Relaxed structures from a DFT study of these cases:
- a 2-atom Ta cluster on bare Si(100), with buckled dimers (p(2×2))
- a single Ta adatom on bare Si(100), with buckled dimers (p(2×2))
- a 3-atom Ta cluster on bare Si(100), with buckled dimers (p(2×2))
- a 4-atom Ta cluster on bare Si(100), with buckled dimers (p(2×2))
- a 5-atom Ta cluster on bare Si(100), with buckled dimers (p(2×2))
- a 6-atom Ta cluster on bare Si(100), with buckled dimers (p(2×2))

They can include metastable forms and reference structures, such as a clean host or a free molecule. Learned potentials proposed many of the starting structures, and made any amorphous part.

A slab (H16Si56Ta4), relaxed in r2SCAN+rVV10 with the first 32 atoms held:
76
Lattice="10.8715 0 0 0 10.8715 0 0 0 27.7" pbc="T T F"
H 0.814 0.798 2.007
H 6.227 0.815 2
H 1.92 1.904 2.007
H 7.338 1.927 2
H 3.515 3.532 2.007
H 8.969 3.509 2
H 4.622 4.638 2.007
H 10.08 4.621 2
H 6.25 6.233 2.007
H 0.791 6.251 2
H 7.356 7.34 2.007
H 1.903 7.362 2
H 3.533 8.945 2
H 8.951 8.968 2.007
H 4.644 10.056 2
H 10.057 10.074 2.007
Si 0 0 2.928
Si 5.436 0 2.928
Si 2.718 2.718 2.928
Si 8.154 2.718 2.928
Si 0 5.436 2.928
Si 5.436 5.436 2.928
Si 2.718 8.154 2.928
Si 8.154 8.154 2.928
Si 4.077 1.359 4.287
Si 9.513 1.359 4.287
Si 1.359 4.077 4.287
Si 6.795 4.077 4.287
Si 4.077 6.795 4.287
Si 9.513 6.795 4.287
Si 1.359 9.513 4.287
Si 6.795 9.513 4.287
Si 8.136 0.002 5.647
Si 0.026 2.718 5.632
Si 5.437 2.718 5.642
Si 8.181 5.426 5.64
Si 5.428 8.155 5.633
Si 2.738 10.842 5.643
Si 2.669 5.479 5.653
Si 0.018 8.128 5.665
Si 4.049 4.096 6.912
Si 6.77 6.761 6.942
Si 1.378 1.338 6.953
Si 6.807 1.389 7.034
Si 9.666 4.183 7.008
Si 4.04 9.442 7.04
Si 9.505 9.507 6.951
Si 1.329 6.796 7.132
Si 2.663 2.792 8.238
Si 8.272 2.842 8.235
Si 10.81 0.041 8.284
Si 5.347 5.471 8.269
Si 8.133 8.133 8.259
Si 5.384 10.806 8.409
Si 2.703 8.129 8.525
Si 0.025 5.441 8.622
Si 6.823 4.251 9.586
Si 4.137 1.685 9.669
Si 6.92 9.514 9.723
Si 9.678 1.438 9.804
Si 4.105 6.698 9.809
Si 1.366 9.688 9.762
Si 1.459 3.956 9.867
Si 9.296 6.813 9.857
Ta 6.908 1.646 10.034
Si 10.148 8.93 10.52
Ta 4.733 10.454 11.05
Si 2.346 0.585 11.114
Si 5.693 7.919 11.109
Si 3.103 5.009 11.243
Si 8.518 10.617 11.167
Si 0.482 2.292 11.318
Si 4.869 3.351 11.334
Si 7.452 6.011 11.265
Ta 7.199 3.454 11.996
Ta 6.473 0.907 12.397

A slab (H16Si56Ta4), relaxed in r2SCAN+rVV10 with the first 32 atoms held:
76
Lattice="10.8715 0 0 0 10.8715 0 0 0 27.7" pbc="T T F"
H 0.814 0.798 2.007
H 6.227 0.815 2
H 1.92 1.904 2.007
H 7.338 1.927 2
H 3.515 3.532 2.007
H 8.969 3.509 2
H 4.622 4.638 2.007
H 10.08 4.621 2
H 6.25 6.233 2.007
H 0.791 6.251 2
H 7.356 7.34 2.007
H 1.903 7.362 2
H 3.533 8.945 2
H 8.951 8.968 2.007
H 4.644 10.056 2
H 10.057 10.074 2.007
Si 0 0 2.928
Si 5.436 0 2.928
Si 2.718 2.718 2.928
Si 8.154 2.718 2.928
Si 0 5.436 2.928
Si 5.436 5.436 2.928
Si 2.718 8.154 2.928
Si 8.154 8.154 2.928
Si 4.077 1.359 4.287
Si 9.513 1.359 4.287
Si 1.359 4.077 4.287
Si 6.795 4.077 4.287
Si 4.077 6.795 4.287
Si 9.513 6.795 4.287
Si 1.359 9.513 4.287
Si 6.795 9.513 4.287
Si 8.138 0.002 5.648
Si 0.025 2.717 5.63
Si 5.434 2.722 5.643
Si 8.181 5.425 5.64
Si 5.426 8.154 5.629
Si 2.739 10.841 5.643
Si 2.668 5.481 5.654
Si 0.019 8.127 5.665
Si 4.046 4.101 6.92
Si 6.765 6.76 6.94
Si 1.375 1.333 6.956
Si 6.814 1.398 7.032
Si 9.672 4.185 7.01
Si 4.045 9.445 7.044
Si 9.505 9.503 6.955
Si 1.331 6.8 7.144
Si 2.658 2.792 8.238
Si 8.287 2.839 8.238
Si 10.814 0.029 8.292
Si 5.353 5.466 8.28
Si 8.125 8.127 8.254
Si 5.391 10.816 8.404
Si 2.709 8.131 8.537
Si 0.025 5.442 8.631
Si 6.846 4.257 9.595
Si 4.142 1.689 9.66
Si 6.917 9.511 9.721
Si 9.688 1.445 9.79
Si 4.114 6.693 9.824
Si 1.383 9.695 9.784
Si 1.469 3.959 9.882
Si 9.296 6.824 9.862
Ta 6.925 1.642 10.034
Si 10.143 8.96 10.491
Ta 4.734 10.463 11.044
Si 2.353 0.6 11.113
Si 5.696 7.927 11.122
Si 8.519 10.624 11.142
Si 0.494 2.286 11.301
Si 3.125 4.994 11.254
Si 7.465 6.013 11.268
Si 4.882 3.303 11.355
Ta 7.216 3.447 11.993
Ta 6.466 0.911 12.398

A slab (H16Si56Ta4), relaxed in r2SCAN+rVV10 with the first 32 atoms held:
76
Lattice="10.8715 0 0 0 10.8715 0 0 0 27.7" pbc="T T F"
H 0.814 0.798 2.007
H 6.227 0.815 2
H 1.92 1.904 2.007
H 7.338 1.927 2
H 3.515 3.532 2.007
H 8.969 3.509 2
H 4.622 4.638 2.007
H 10.08 4.621 2
H 6.25 6.233 2.007
H 0.791 6.251 2
H 7.356 7.34 2.007
H 1.903 7.362 2
H 3.533 8.945 2
H 8.951 8.968 2.007
H 4.644 10.056 2
H 10.057 10.074 2.007
Si 0 0 2.928
Si 5.436 0 2.928
Si 2.718 2.718 2.928
Si 8.154 2.718 2.928
Si 0 5.436 2.928
Si 5.436 5.436 2.928
Si 2.718 8.154 2.928
Si 8.154 8.154 2.928
Si 4.077 1.359 4.287
Si 9.513 1.359 4.287
Si 1.359 4.077 4.287
Si 6.795 4.077 4.287
Si 4.077 6.795 4.287
Si 9.513 6.795 4.287
Si 1.359 9.513 4.287
Si 6.795 9.513 4.287
Si 8.153 0.008 5.646
Si 5.457 2.69 5.646
Si 8.172 5.412 5.625
Si 2.686 5.466 5.647
Si 0.059 8.111 5.638
Si 5.399 8.185 5.633
Si 10.857 2.746 5.66
Si 2.707 10.866 5.652
Si 4.052 4.063 6.903
Si 6.783 6.783 6.879
Si 9.589 9.53 6.897
Si 1.339 1.369 6.977
Si 6.81 1.348 7.079
Si 9.572 4.168 7.082
Si 1.375 6.805 7.13
Si 4.019 9.489 7.06
Si 8.328 8.017 8.112
Si 5.332 5.51 8.184
Si 10.847 0.019 8.319
Si 2.715 2.737 8.276
Si 8.189 2.788 8.385
Si 5.435 10.789 8.427
Si 0.047 5.452 8.585
Si 2.665 8.208 8.569
Si 6.944 9.139 9.51
Si 6.717 4.299 9.623
Si 4.048 1.417 9.708
Si 9.472 1.277 9.786
Si 1.472 3.99 9.81
Si 4.052 6.671 9.76
Si 9.623 7.045 9.843
Si 1.218 9.646 9.883
Ta 6.726 1.755 10.486
Si 7.522 6.29 10.537
Si 0.496 2.154 10.949
Si 4.788 3.526 10.908
Si 5.761 7.678 11.066
Ta 5.509 10.342 11.117
Si 8.334 10.36 11.132
Si 2.312 0.504 11.156
Si 3.04 5.1 11.239
Si 10.348 8.778 11.335
Ta 4.368 1.528 12.34
Ta 6.889 0.764 12.851

A slab (H16Si56Ta4, net moment 1 μB), relaxed in PBEsol with the first 32 atoms held:
76
Lattice="10.8715 0 0 0 10.8715 0 0 0 27.7" pbc="T T F"
H 0.814 0.798 2.007
H 6.227 0.815 2
H 1.92 1.904 2.007
H 7.338 1.927 2
H 3.515 3.532 2.007
H 8.969 3.509 2
H 4.622 4.638 2.007
H 10.08 4.621 2
H 6.25 6.233 2.007
H 0.791 6.251 2
H 7.356 7.34 2.007
H 1.903 7.362 2
H 3.533 8.945 2
H 8.951 8.968 2.007
H 4.644 10.056 2
H 10.057 10.074 2.007
Si 0 0 2.928
Si 5.436 0 2.928
Si 2.718 2.718 2.928
Si 8.154 2.718 2.928
Si 0 5.436 2.928
Si 5.436 5.436 2.928
Si 2.718 8.154 2.928
Si 8.154 8.154 2.928
Si 4.077 1.359 4.287
Si 9.513 1.359 4.287
Si 1.359 4.077 4.287
Si 6.795 4.077 4.287
Si 4.077 6.795 4.287
Si 9.513 6.795 4.287
Si 1.359 9.513 4.287
Si 6.795 9.513 4.287
Si 2.717 0.014 5.644
Si 8.12 0.031 5.646
Si 5.471 2.679 5.645
Si 2.727 5.418 5.624
Si 5.445 8.158 5.643
Si 10.858 8.158 5.624
Si 10.834 2.756 5.65
Si 8.187 5.403 5.651
Si 1.347 1.397 6.933
Si 4.094 4.047 6.924
Si 6.828 6.786 6.934
Si 9.487 9.525 6.924
Si 1.278 6.709 6.956
Si 4.157 9.596 7.011
Si 6.827 1.387 7.117
Si 9.456 4.024 7.125
Si 2.703 8.139 8.12
Si 10.775 0.102 8.213
Si 5.537 5.339 8.214
Si 2.733 2.711 8.258
Si 8.147 8.169 8.258
Si 5.468 0.032 8.538
Si 10.856 5.42 8.459
Si 8.137 2.701 8.643
Si 4.205 6.685 9.526
Si 1.25 9.642 9.526
Si 1.474 4.053 9.718
Si 9.488 6.908 9.718
Si 4.059 1.517 9.781
Si 6.954 9.495 9.782
Si 9.525 1.17 9.867
Si 6.607 4.091 9.867
Ta 3.785 9.221 10.188
Ta 1.678 7.114 10.267
Si 0.568 2.185 10.853
Si 7.622 6.003 10.859
Si 2.269 0.513 11.024
Si 5.949 7.705 11.023
Si 3.253 4.914 11.057
Si 10.35 8.689 11.055
Si 4.944 3.133 11.338
Si 8.57 10.379 11.34
Ta 3.694 7.204 12.024
Ta 1.768 9.13 12.024

A slab (H16Si56Ta4), relaxed in rev-vdW-DF2 with the first 32 atoms held:
76
Lattice="10.8715 0 0 0 10.8715 0 0 0 27.7" pbc="T T F"
H 0.814 0.798 2.007
H 6.227 0.815 2
H 1.92 1.904 2.007
H 7.338 1.927 2
H 3.515 3.532 2.007
H 8.969 3.509 2
H 4.622 4.638 2.007
H 10.08 4.621 2
H 6.25 6.233 2.007
H 0.791 6.251 2
H 7.356 7.34 2.007
H 1.903 7.362 2
H 3.533 8.945 2
H 8.951 8.968 2.007
H 4.644 10.056 2
H 10.057 10.074 2.007
Si 0 0 2.928
Si 5.436 0 2.928
Si 2.718 2.718 2.928
Si 8.154 2.718 2.928
Si 0 5.436 2.928
Si 5.436 5.436 2.928
Si 2.718 8.154 2.928
Si 8.154 8.154 2.928
Si 4.077 1.359 4.287
Si 9.513 1.359 4.287
Si 1.359 4.077 4.287
Si 6.795 4.077 4.287
Si 4.077 6.795 4.287
Si 9.513 6.795 4.287
Si 1.359 9.513 4.287
Si 6.795 9.513 4.287
Si 2.713 0.015 5.644
Si 2.722 5.423 5.646
Si 5.446 8.154 5.644
Si 10.863 8.153 5.646
Si 8.121 0.031 5.666
Si 5.471 2.681 5.665
Si 10.836 2.755 5.665
Si 8.186 5.405 5.665
Si 1.349 1.388 6.954
Si 4.084 4.045 6.954
Si 1.275 6.706 7.021
Si 6.82 6.788 6.954
Si 9.485 9.517 6.954
Si 4.162 9.602 7.013
Si 6.84 1.4 7.159
Si 9.468 4.036 7.159
Si 10.745 0.124 8.243
Si 5.559 5.309 8.243
Si 2.721 8.157 8.175
Si 2.717 2.716 8.294
Si 8.152 8.153 8.294
Si 5.462 0.026 8.563
Si 10.844 5.408 8.567
Si 8.154 2.718 8.712
Si 4.239 6.641 9.596
Si 1.204 9.675 9.595
Si 4.044 1.511 9.815
Si 1.393 3.921 9.816
Si 9.359 6.83 9.816
Si 6.947 9.48 9.816
Si 9.624 1.248 9.95
Si 6.683 4.188 9.95
Ta 1.718 7.155 10.377
Ta 3.723 9.159 10.373
Si 2.238 0.582 11.108
Si 3.197 4.85 11.109
Si 6.018 7.674 11.109
Si 10.284 8.635 11.109
Si 0.448 2.3 11.361
Si 4.989 3.132 11.361
Si 7.736 5.885 11.358
Si 8.567 10.426 11.36
Ta 3.741 7.125 12.098
Ta 1.688 9.177 12.099

A slab (H16Si56Ta4), relaxed in PBEsol with the first 32 atoms held:
76
Lattice="10.8715 0 0 0 10.8715 0 0 0 27.7" pbc="T T F"
H 0.814 0.798 2.007
H 6.227 0.815 2
H 1.92 1.904 2.007
H 7.338 1.927 2
H 3.515 3.532 2.007
H 8.969 3.509 2
H 4.622 4.638 2.007
H 10.08 4.621 2
H 6.25 6.233 2.007
H 0.791 6.251 2
H 7.356 7.34 2.007
H 1.903 7.362 2
H 3.533 8.945 2
H 8.951 8.968 2.007
H 4.644 10.056 2
H 10.057 10.074 2.007
Si 0 0 2.928
Si 5.436 0 2.928
Si 2.718 2.718 2.928
Si 8.154 2.718 2.928
Si 0 5.436 2.928
Si 5.436 5.436 2.928
Si 2.718 8.154 2.928
Si 8.154 8.154 2.928
Si 4.077 1.359 4.287
Si 9.513 1.359 4.287
Si 1.359 4.077 4.287
Si 6.795 4.077 4.287
Si 4.077 6.795 4.287
Si 9.513 6.795 4.287
Si 1.359 9.513 4.287
Si 6.795 9.513 4.287
Si 8.137 0.002 5.647
Si 0.03 2.711 5.627
Si 5.436 2.72 5.64
Si 8.181 5.425 5.635
Si 2.662 5.489 5.649
Si 5.428 8.151 5.622
Si 2.742 10.837 5.642
Si 0.022 8.124 5.662
Si 4.041 4.103 6.902
Si 6.758 6.752 6.934
Si 9.507 9.499 6.949
Si 1.369 1.32 6.956
Si 6.811 1.396 7.03
Si 9.693 4.202 6.991
Si 4.044 9.43 7.034
Si 1.33 6.802 7.144
Si 2.648 2.799 8.215
Si 8.302 2.849 8.205
Si 8.131 8.113 8.237
Si 10.809 0.017 8.303
Si 5.341 5.465 8.274
Si 5.397 10.802 8.379
Si 2.713 8.132 8.535
Si 0.025 5.449 8.631
Si 4.174 1.717 9.609
Si 6.856 4.261 9.567
Si 6.941 9.521 9.692
Si 9.688 1.46 9.783
Si 4.118 6.702 9.823
Si 1.415 9.708 9.789
Si 1.47 3.959 9.868
Si 9.286 6.822 9.851
Ta 6.951 1.647 9.991
Si 10.128 8.999 10.408
Ta 4.755 10.496 10.995
Si 2.389 0.636 11.081
Si 5.697 7.959 11.106
Si 8.503 10.651 11.136
Si 3.143 4.976 11.233
Si 0.515 2.277 11.286
Si 4.893 3.292 11.327
Si 7.44 6.018 11.254
Ta 7.232 3.445 11.954
Ta 6.453 0.948 12.365

A slab (H16Si56Ta4), relaxed in rev-vdW-DF2 with the first 32 atoms held:
76
Lattice="10.8715 0 0 0 10.8715 0 0 0 27.7" pbc="T T F"
H 0.814 0.798 2.007
H 6.227 0.815 2
H 1.92 1.904 2.007
H 7.338 1.927 2
H 3.515 3.532 2.007
H 8.969 3.509 2
H 4.622 4.638 2.007
H 10.08 4.621 2
H 6.25 6.233 2.007
H 0.791 6.251 2
H 7.356 7.34 2.007
H 1.903 7.362 2
H 3.533 8.945 2
H 8.951 8.968 2.007
H 4.644 10.056 2
H 10.057 10.074 2.007
Si 0 0 2.928
Si 5.436 0 2.928
Si 2.718 2.718 2.928
Si 8.154 2.718 2.928
Si 0 5.436 2.928
Si 5.436 5.436 2.928
Si 2.718 8.154 2.928
Si 8.154 8.154 2.928
Si 4.077 1.359 4.287
Si 9.513 1.359 4.287
Si 1.359 4.077 4.287
Si 6.795 4.077 4.287
Si 4.077 6.795 4.287
Si 9.513 6.795 4.287
Si 1.359 9.513 4.287
Si 6.795 9.513 4.287
Si 0.029 2.713 5.64
Si 8.178 5.426 5.649
Si 5.427 8.152 5.637
Si 8.138 0.002 5.661
Si 5.435 2.721 5.655
Si 2.668 5.482 5.663
Si 0.019 8.128 5.674
Si 2.739 10.841 5.654
Si 4.047 4.102 6.938
Si 1.376 1.331 6.98
Si 9.676 4.188 7.018
Si 6.76 6.755 6.96
Si 9.508 9.504 6.976
Si 6.811 1.397 7.058
Si 4.043 9.438 7.058
Si 1.331 6.801 7.159
Si 10.813 0.03 8.329
Si 2.656 2.798 8.266
Si 8.29 2.844 8.266
Si 5.351 5.464 8.316
Si 8.132 8.117 8.275
Si 5.385 10.812 8.426
Si 2.712 8.131 8.561
Si 0.026 5.439 8.652
Si 6.864 4.273 9.637
Si 4.154 1.709 9.692
Si 6.925 9.505 9.745
Si 9.688 1.449 9.837
Si 1.407 9.706 9.821
Si 1.463 3.964 9.921
Si 4.105 6.693 9.867
Si 9.294 6.813 9.892
Ta 6.932 1.653 10.093
Si 10.158 8.956 10.525
Ta 4.74 10.478 11.083
Si 2.359 0.616 11.179
Si 5.681 7.942 11.174
Si 8.509 10.613 11.203
Si 3.078 5.03 11.343
Si 7.468 6.029 11.343
Si 0.474 2.308 11.378
Si 4.854 3.322 11.432
Ta 7.208 3.453 12.057
Ta 6.454 0.926 12.467

A slab (H16Si56Ta5, net moment 1 μB), relaxed in r2SCAN+rVV10 with the first 32 atoms held:
77
Lattice="10.8715 0 0 0 10.8715 0 0 0 27.7" pbc="T T F"
H 0.814 0.798 2.007
H 6.227 0.815 2
H 1.92 1.904 2.007
H 7.338 1.927 2
H 3.515 3.532 2.007
H 8.969 3.509 2
H 4.622 4.638 2.007
H 10.08 4.621 2
H 6.25 6.233 2.007
H 0.791 6.251 2
H 7.356 7.34 2.007
H 1.903 7.362 2
H 3.533 8.945 2
H 8.951 8.968 2.007
H 4.644 10.056 2
H 10.057 10.074 2.007
Si 0 0 2.928
Si 5.436 0 2.928
Si 2.718 2.718 2.928
Si 8.154 2.718 2.928
Si 0 5.436 2.928
Si 5.436 5.436 2.928
Si 2.718 8.154 2.928
Si 8.154 8.154 2.928
Si 4.077 1.359 4.287
Si 9.513 1.359 4.287
Si 1.359 4.077 4.287
Si 6.795 4.077 4.287
Si 4.077 6.795 4.287
Si 9.513 6.795 4.287
Si 1.359 9.513 4.287
Si 6.795 9.513 4.287
Si 0.026 2.692 5.644
Si 5.431 2.71 5.633
Si 2.728 5.439 5.633
Si 8.124 5.466 5.644
Si 0.008 8.159 5.633
Si 8.151 10.862 5.633
Si 5.391 8.199 5.664
Si 2.759 10.831 5.665
Si 1.4 1.318 6.981
Si 6.726 1.286 6.99
Si 4.079 4.075 6.973
Si 9.511 4.079 6.952
Si 6.75 6.84 6.98
Si 1.433 6.864 6.99
Si 9.515 9.511 6.973
Si 4.075 9.514 7.17
Si 8.11 2.675 8.234
Si 0.043 5.48 8.234
Si 2.768 2.668 8.317
Si 5.385 5.486 8.317
Si 8.104 8.204 8.317
Si 0.05 10.822 8.317
Si 5.464 0.028 8.566
Si 2.691 8.126 8.566
Si 9.516 1.3 9.629
Si 1.418 4.074 9.629
Si 6.735 4.08 9.628
Si 9.51 6.854 9.628
Si 4.074 1.468 9.877
Si 4.08 6.686 9.877
Si 1.25 9.516 9.877
Si 6.904 9.51 9.877
Ta 9.515 4.075 10.161
Si 0.849 1.869 10.979
Si 7.309 6.28 10.969
Si 2.474 0.245 11.183
Si 5.068 3.256 11.211
Si 3.086 4.9 11.212
Si 5.684 7.905 11.183
Si 10.334 8.522 11.211
Si 8.69 10.504 11.212
Ta 9.504 2.084 12.076
Ta 0.635 4.086 12.076
Ta 7.52 4.069 12.075
Ta 9.521 6.07 12.075

A slab (H16Si56Ta5, net moment 1 μB), relaxed in r2SCAN+rVV10 with the first 32 atoms held:
77
Lattice="10.8715 0 0 0 10.8715 0 0 0 27.7" pbc="T T F"
H 0.814 0.798 2.007
H 6.227 0.815 2
H 1.92 1.904 2.007
H 7.338 1.927 2
H 3.515 3.532 2.007
H 8.969 3.509 2
H 4.622 4.638 2.007
H 10.08 4.621 2
H 6.25 6.233 2.007
H 0.791 6.251 2
H 7.356 7.34 2.007
H 1.903 7.362 2
H 3.533 8.945 2
H 8.951 8.968 2.007
H 4.644 10.056 2
H 10.057 10.074 2.007
Si 0 0 2.928
Si 5.436 0 2.928
Si 2.718 2.718 2.928
Si 8.154 2.718 2.928
Si 0 5.436 2.928
Si 5.436 5.436 2.928
Si 2.718 8.154 2.928
Si 8.154 8.154 2.928
Si 4.077 1.359 4.287
Si 9.513 1.359 4.287
Si 1.359 4.077 4.287
Si 6.795 4.077 4.287
Si 4.077 6.795 4.287
Si 9.513 6.795 4.287
Si 1.359 9.513 4.287
Si 6.795 9.513 4.287
Si 2.688 0.031 5.644
Si 8.165 0.003 5.633
Si 5.443 2.724 5.633
Si 2.716 5.425 5.633
Si 5.462 8.129 5.644
Si 10.866 8.146 5.634
Si 10.826 2.764 5.664
Si 8.195 5.395 5.665
Si 1.314 1.404 6.979
Si 6.869 1.429 6.989
Si 4.08 4.076 6.975
Si 1.29 6.72 6.99
Si 6.836 6.754 6.98
Si 4.074 9.515 6.951
Si 9.514 9.51 6.975
Si 9.512 4.078 7.169
Si 5.48 0.044 8.233
Si 2.674 8.11 8.233
Si 10.822 0.051 8.317
Si 2.667 2.768 8.317
Si 5.487 5.388 8.318
Si 8.202 8.103 8.319
Si 8.127 2.69 8.566
Si 0.029 5.462 8.566
Si 4.075 1.421 9.626
Si 4.082 6.737 9.63
Si 1.298 9.515 9.626
Si 6.853 9.509 9.629
Si 9.516 1.249 9.879
Si 1.47 4.074 9.879
Si 6.688 4.081 9.876
Si 9.509 6.902 9.876
Ta 4.073 9.517 10.158
Si 1.863 0.856 10.99
Si 6.292 7.299 10.985
Si 0.238 2.48 11.188
Si 4.904 3.085 11.21
Si 3.256 5.068 11.212
Si 7.917 5.673 11.187
Si 10.505 8.685 11.21
Si 8.523 10.334 11.212
Ta 4.086 0.635 12.072
Ta 4.07 7.52 12.073
Ta 2.083 9.504 12.072
Ta 6.07 9.52 12.073

A slab (H16Si56Ta5, net moment 1 μB), relaxed in r2SCAN+rVV10 with the first 32 atoms held:
77
Lattice="10.8715 0 0 0 10.8715 0 0 0 27.7" pbc="T T F"
H 0.814 0.798 2.007
H 6.227 0.815 2
H 1.92 1.904 2.007
H 7.338 1.927 2
H 3.515 3.532 2.007
H 8.969 3.509 2
H 4.622 4.638 2.007
H 10.08 4.621 2
H 6.25 6.233 2.007
H 0.791 6.251 2
H 7.356 7.34 2.007
H 1.903 7.362 2
H 3.533 8.945 2
H 8.951 8.968 2.007
H 4.644 10.056 2
H 10.057 10.074 2.007
Si 0 0 2.928
Si 5.436 0 2.928
Si 2.718 2.718 2.928
Si 8.154 2.718 2.928
Si 0 5.436 2.928
Si 5.436 5.436 2.928
Si 2.718 8.154 2.928
Si 8.154 8.154 2.928
Si 4.077 1.359 4.287
Si 9.513 1.359 4.287
Si 1.359 4.077 4.287
Si 6.795 4.077 4.287
Si 4.077 6.795 4.287
Si 9.513 6.795 4.287
Si 1.359 9.513 4.287
Si 6.795 9.513 4.287
Si 0.021 2.711 5.618
Si 5.42 2.722 5.646
Si 8.143 5.461 5.617
Si 5.412 8.176 5.648
Si 2.736 10.852 5.649
Si 8.162 10.852 5.646
Si 2.686 5.466 5.659
Si 0.035 8.117 5.659
Si 9.627 4.195 6.928
Si 1.366 1.343 6.952
Si 6.75 1.31 6.997
Si 4.035 4.083 6.954
Si 6.775 6.804 6.951
Si 9.523 9.467 6.954
Si 1.405 6.837 7.142
Si 4.033 9.472 7.092
Si 8.233 2.788 8.093
Si 2.713 2.698 8.284
Si 5.327 5.515 8.25
Si 8.135 8.148 8.282
Si 0.08 10.762 8.252
Si 0.015 5.45 8.498
Si 5.382 10.817 8.491
Si 2.731 8.167 8.642
Si 9.591 1.165 9.614
Si 6.6 4.155 9.613
Si 3.946 1.377 9.799
Si 1.364 3.931 9.776
Si 9.368 6.8 9.774
Si 6.812 9.379 9.797
Ta 7.001 1.566 9.904
Si 4.217 6.755 9.877
Si 1.322 9.654 9.879
Ta 9.142 3.708 10.295
Si 3.21 4.866 10.933
Si 10.299 8.65 10.928
Si 0.504 2.102 11.093
Si 4.867 3.145 11.114
Si 7.537 5.942 11.088
Si 8.575 10.306 11.114
Si 2.336 0.441 11.323
Si 5.876 7.769 11.32
Ta 9.009 1.707 12.132
Ta 7.141 3.579 12.133
Ta 6.447 1.028 12.345

A slab (H16Si56Ta5, net moment 1 μB), relaxed in r2SCAN+rVV10 with the first 32 atoms held:
77
Lattice="10.8715 0 0 0 10.8715 0 0 0 27.7" pbc="T T F"
H 0.814 0.798 2.007
H 6.227 0.815 2
H 1.92 1.904 2.007
H 7.338 1.927 2
H 3.515 3.532 2.007
H 8.969 3.509 2
H 4.622 4.638 2.007
H 10.08 4.621 2
H 6.25 6.233 2.007
H 0.791 6.251 2
H 7.356 7.34 2.007
H 1.903 7.362 2
H 3.533 8.945 2
H 8.951 8.968 2.007
H 4.644 10.056 2
H 10.057 10.074 2.007
Si 0 0 2.928
Si 5.436 0 2.928
Si 2.718 2.718 2.928
Si 8.154 2.718 2.928
Si 0 5.436 2.928
Si 5.436 5.436 2.928
Si 2.718 8.154 2.928
Si 8.154 8.154 2.928
Si 4.077 1.359 4.287
Si 9.513 1.359 4.287
Si 1.359 4.077 4.287
Si 6.795 4.077 4.287
Si 4.077 6.795 4.287
Si 9.513 6.795 4.287
Si 1.359 9.513 4.287
Si 6.795 9.513 4.287
Si -0.001 2.724 5.604
Si 5.42 2.718 5.637
Si 8.178 5.449 5.636
Si 0.015 8.125 5.649
Si 2.739 5.442 5.67
Si 5.416 8.159 5.662
Si 2.756 10.831 5.652
Si 8.145 10.856 5.654
Si 1.352 1.346 6.895
Si 6.686 1.283 6.998
Si 4.149 4.118 7.028
Si 9.676 4.221 6.982
Si 6.78 6.77 6.966
Si 9.493 9.461 6.98
Si 1.414 6.825 7.063
Si 4.037 9.438 7.126
Si 7.909 3.039 7.891
Si 2.537 2.888 8.174
Si 0.147 10.715 8.207
Si 8.083 8.121 8.321
Si 5.535 5.443 8.436
Si 5.194 0.082 8.521
Si 0.079 5.617 8.57
Si 2.723 8.064 8.64
Ta 9.796 3.335 9.637
Si 3.375 1.415 9.688
Si 9.645 0.778 9.8
Ta 7.18 1.396 9.785
Si 6.939 4.06 9.779
Si 9.439 6.936 9.834
Si 1.455 4.071 9.865
Si 1.218 9.488 9.875
Si 6.929 9.472 9.859
Si 4.139 6.593 9.953
Si 5.054 2.828 10.916
Si 9.98 8.986 10.908
Ta 4.921 0.062 11.073
Si 8.56 5.188 11.145
Si 5.13 8.465 11.091
Si 2.095 0.288 11.3
Si 3.321 4.735 11.334
Si 10.848 1.637 11.638
Ta 8.221 10.693 11.659
Ta 8.563 2.789 11.881
Si 6.377 1.541 12.487

A slab (H16Si56Ta5, net moment 1 μB), relaxed in PBEsol with the first 32 atoms held:
77
Lattice="10.8715 0 0 0 10.8715 0 0 0 27.7" pbc="T T F"
H 0.814 0.798 2.007
H 6.227 0.815 2
H 1.92 1.904 2.007
H 7.338 1.927 2
H 3.515 3.532 2.007
H 8.969 3.509 2
H 4.622 4.638 2.007
H 10.08 4.621 2
H 6.25 6.233 2.007
H 0.791 6.251 2
H 7.356 7.34 2.007
H 1.903 7.362 2
H 3.533 8.945 2
H 8.951 8.968 2.007
H 4.644 10.056 2
H 10.057 10.074 2.007
Si 0 0 2.928
Si 5.436 0 2.928
Si 2.718 2.718 2.928
Si 8.154 2.718 2.928
Si 0 5.436 2.928
Si 5.436 5.436 2.928
Si 2.718 8.154 2.928
Si 8.154 8.154 2.928
Si 4.077 1.359 4.287
Si 9.513 1.359 4.287
Si 1.359 4.077 4.287
Si 6.795 4.077 4.287
Si 4.077 6.795 4.287
Si 9.513 6.795 4.287
Si 1.359 9.513 4.287
Si 6.795 9.513 4.287
Si 0.029 2.689 5.644
Si 5.427 2.713 5.629
Si 2.732 5.436 5.628
Si 8.121 5.469 5.644
Si 0.006 8.162 5.629
Si 8.154 10.858 5.629
Si 5.385 8.205 5.66
Si 2.765 10.825 5.661
Si 9.511 4.079 6.944
Si 1.407 1.312 6.975
Si 6.713 1.272 6.972
Si 4.079 4.075 6.974
Si 6.743 6.846 6.974
Si 1.446 6.877 6.972
Si 9.515 9.511 6.974
Si 4.075 9.515 7.174
Si 8.101 2.667 8.202
Si 0.052 5.489 8.202
Si 2.767 2.664 8.313
Si 5.386 5.491 8.313
Si 8.099 8.204 8.313
Si 0.054 10.823 8.314
Si 5.465 0.029 8.565
Si 2.69 8.125 8.566
Si 9.508 1.309 9.6
Si 1.41 4.082 9.6
Si 6.743 4.072 9.598
Si 9.518 6.846 9.599
Si 4.086 1.483 9.875
Si 4.069 6.672 9.877
Si 1.235 9.504 9.875
Si 6.918 9.521 9.877
Ta 9.516 4.074 10.104
Si 0.858 1.861 10.945
Si 7.303 6.287 10.929
Si 2.479 0.239 11.164
Si 5.08 3.279 11.202
Si 3.073 4.878 11.204
Si 5.681 7.909 11.167
Si 10.311 8.51 11.202
Si 8.712 10.517 11.205
Ta 9.506 2.102 12.029
Ta 0.617 4.084 12.028
Ta 7.538 4.072 12.028
Ta 9.518 6.051 12.028
